Relaxed structures: P63mc CdSe(11-20) on Pnma YF3(101)

1 cell of CdSe(11-20) on 1 of YF3(101), with [0001] along [010]; the film is strained by +2.8% and −3.0% in the plane and +0.0% along its normal. The learned potential PET-MAD placed the film on the substrate, for up to three pairs of terminations. DFT then relaxed up to 6 Å on each side of the interface, with the rest of the substrate held and the rest of the film rigid, and the same atoms of each slab alone.

The interface (22 Cd, 72 F, 22 Se and 24 Y atoms), relaxed in r2SCAN+rVV10:
140
Lattice="6.835 0 0 0 7.7075 0 0 0 60.48" pbc="T T F"
F 1.708 5.775 7.625
F 1.711 2.042 8.165
F 3.787 0.319 8.389
F 6.468 0.318 8.388
Y 1.709 4.046 8.962
Y 1.708 7.634 9.059
F 3.89 3.416 9.18
F 6.363 3.417 9.18
Y 5.126 1.412 9.734
F 0.333 5.754 9.742
F 3.086 5.755 9.742
Y 5.126 4.994 10.357
F 0.44 1.247 10.575
F 2.978 1.247 10.577
F 5.129 7.212 10.967
F 1.71 3.67 11.151
F 5.128 2.976 11.522
F 1.708 7.031 11.85
F 3.86 5.313 12.188
F 6.392 5.312 12.189
Y 1.708 1.484 12.45
F 3.862 0.91 12.998
F 6.391 0.91 12.998
Y 1.708 5.082 12.964
F 0.431 3.228 13.364
F 2.986 3.228 13.364
Y 5.126 6.762 13.435
Y 5.126 2.603 13.884
F 0.431 6.507 14.208
F 2.986 6.507 14.208
F 5.126 4.795 14.603
F 1.709 1.163 14.754
F 5.126 0.525 15.213
F 1.709 4.601 15.364
F 3.849 2.889 15.759
F 6.404 2.889 15.759
Y 1.709 6.794 16.082
Y 1.709 2.634 16.531
F 3.849 6.168 16.602
F 6.404 6.168 16.602
F 0.431 0.785 16.95
F 2.986 0.785 16.95
Y 5.126 4.319 17.022
Y 5.126 0.159 17.471
F 0.431 4.064 17.794
F 2.986 4.064 17.794
F 5.126 2.352 18.189
F 1.709 6.427 18.34
F 5.126 5.79 18.799
F 1.709 2.158 18.95
F 3.849 0.446 19.345
F 6.404 0.446 19.345
Y 1.709 4.35 19.669
Y 1.709 0.191 20.118
F 3.849 3.725 20.189
F 6.404 3.725 20.189
F 0.431 6.049 20.537
F 2.986 6.049 20.537
Y 5.126 1.875 20.608
Y 5.126 5.423 21.057
F 0.431 1.62 21.381
F 2.986 1.62 21.381
F 5.126 7.616 21.775
F 1.709 3.984 21.927
F 5.126 3.346 22.386
F 1.709 7.422 22.537
F 3.849 5.71 22.931
F 6.404 5.71 22.931
Y 1.709 1.907 23.255
Y 1.709 5.449 23.708
F 3.842 1.308 23.799
F 6.411 1.308 23.796
F 2.97 3.61 24.149
Y 5.125 7.144 24.145
F 0.448 3.61 24.158
Y 5.127 3.051 24.694
F 0.434 6.885 24.984
F 2.978 6.889 24.979
F 5.121 5.202 25.232
F 1.707 1.517 25.584
F 5.133 0.829 25.943
F 1.708 4.974 26.185
F 3.863 3.275 26.577
F 6.383 3.314 26.605
Y 1.708 7.16 26.819
Y 1.703 3.045 27.345
F 3.758 6.38 27.454
F 6.507 6.359 27.477
F 0.456 1.08 27.849
F 2.955 1.074 27.859
Y 5.132 0.433 28.085
Y 5.09 4.506 28.217
F 2.977 4.128 28.755
F 5.111 2.381 28.858
F 0.394 4.061 28.866
F 5.127 6.613 29.585
Se 1.633 7.012 30.75
Se 5.04 4.128 31.284
Cd 0.732 4.658 31.299
Cd 3.986 6.429 31.648
Cd 0.904 0.37 33.053
Se 1.618 2.946 33.145
Se 5.1 0.358 33.33
Cd 4.236 2.831 33.375
Se 1.62 6.772 35.303
Cd 0.903 4.201 35.371
Se 5.088 4.226 35.443
Cd 4.255 6.729 35.443
Cd 0.878 0.331 37.545
Se 5.073 0.358 37.545
Se 1.655 2.872 37.545
Cd 4.296 2.899 37.545
Cd 0.878 4.185 39.709
Se 5.073 4.211 39.709
Se 1.655 6.726 39.709
Cd 4.296 6.753 39.709
Cd 0.878 0.331 41.874
Se 5.073 0.358 41.874
Se 1.655 2.872 41.874
Cd 4.296 2.899 41.874
Cd 0.878 4.185 44.038
Se 5.073 4.211 44.038
Se 1.655 6.726 44.038
Cd 4.296 6.753 44.038
Cd 0.878 0.331 46.202
Se 5.073 0.358 46.202
Se 1.655 2.872 46.202
Cd 4.296 2.899 46.202
Cd 0.849 4.202 48.317
Cd 4.267 6.733 48.317
Se 5.038 4.195 48.389
Se 1.62 6.74 48.387
Se 5.028 0.335 50.491
Se 1.611 2.888 50.489
Cd 0.851 0.327 50.602
Cd 4.271 2.898 50.601
Cd 0.534 4.617 52.13
Cd 3.954 6.311 52.132
Se 4.963 4.059 52.839
Se 1.544 6.867 52.836

The strained slab of P63mc CdSe(11-20) alone (22 Cd and 22 Se atoms), relaxed in r2SCAN+rVV10:
44
Lattice="6.835 0 0 0 7.7075 0 0 0 35.84" pbc="T T F"
Se 4.955 4.106 6.955
Se 1.538 6.914 6.957
Cd 0.528 4.663 7.663
Cd 3.947 6.359 7.661
Cd 0.844 0.374 9.192
Cd 4.263 2.945 9.193
Se 5.021 0.382 9.303
Se 1.604 2.936 9.306
Se 5.031 4.242 11.406
Se 1.613 6.788 11.408
Cd 0.841 4.25 11.476
Cd 4.26 6.78 11.476
Cd 0.87 0.378 13.591
Se 5.065 0.405 13.591
Se 1.647 2.92 13.591
Cd 4.288 2.946 13.591
Cd 0.87 4.232 15.756
Se 5.065 4.259 15.756
Se 1.647 6.773 15.756
Cd 4.288 6.8 15.756
Cd 0.87 0.378 17.92
Se 5.065 0.405 17.92
Se 1.647 2.92 17.92
Cd 4.288 2.946 17.92
Cd 0.87 4.232 20.085
Se 5.065 4.259 20.084
Se 1.647 6.773 20.085
Cd 4.288 6.8 20.085
Cd 0.87 0.378 22.249
Se 5.065 0.405 22.249
Se 1.647 2.92 22.249
Cd 4.288 2.946 22.249
Cd 0.841 4.25 24.364
Se 5.03 4.243 24.435
Se 1.612 6.788 24.433
Cd 4.259 6.78 24.363
Se 5.02 0.382 26.538
Se 1.603 2.936 26.535
Cd 0.843 0.374 26.648
Cd 4.263 2.945 26.647
Cd 0.526 4.664 28.177
Cd 3.946 6.359 28.178
Se 4.955 4.107 28.886
Se 1.536 6.914 28.883
